Relaxed crystal structures

TaAsO4 (P21/c), relaxed in r2SCAN:
{"group": "P2_1/a", "cell": {"a": 12.719, "b": 5.131, "c": 5.178, "beta": 105.17}, "sites": [["Ta", "4e", 0.0733, 0.7751, 0.6196], ["As", "4e", 0.1582, 0.3285, 0.1716], ["O", "4e", 0.0035, 0.0616, 0.7326], ["O", "4e", 0.0746, 0.4421, 0.3905], ["O", "4e", 0.1384, 0.6068, 0.9594], ["O", "4e", 0.2107, 0.9222, 0.6137]]}

TaAsO4 (P21/c), relaxed in r2SCAN:
{"group": "P2_1/c", "cell": {"a": 12.195, "b": 4.85, "c": 5.485, "beta": 89.97}, "sites": [["Ta", "4e", 0.1137, 0.0042, 0.8367], ["As", "4e", 0.3642, 0.4146, 0.8409], ["O", "4e", 0.2493, 0.182, 0.8805], ["O", "4e", 0.152, 0.7914, 0.5659], ["O", "4e", 0.9578, 0.8131, 0.8517], ["O", "4e", 0.4335, 0.2023, 0.6133]]}

TaAsO4 (Pca21), relaxed in r2SCAN:
{"group": "Pca2_1", "cell": {"a": 5.821, "b": 12.131, "c": 5.025}, "sites": [["Ta", "4a", 0.5805, 0.1045, 0.75], ["As", "4a", 0.4276, 0.3567, 0.9241], ["O", "4a", 0.6567, 0.1764, 0.4339], ["O", "4a", 0.3776, 0.2105, 0.8897], ["O", "4a", 0.3714, 0.9956, 0.5861], ["O", "4a", 0.1669, 0.3934, 0.0977]]}

TaAsO4 (I-4), relaxed in r2SCAN:
{"group": "I-4", "cell": {"a": 9.184, "c": 8.418}, "sites": [["Ta", "8g", 0.1667, 0.0576, 0.1407], ["As", "8g", 0.4174, 0.8109, 0.9819], ["O", "8g", 0.1288, 0.0426, 0.8842], ["O", "8g", 0.3415, 0.9518, 0.1032], ["O", "8g", 0.2469, 0.756, 0.9023], ["O", "8g", 0.1758, 0.0694, 0.3651]]}
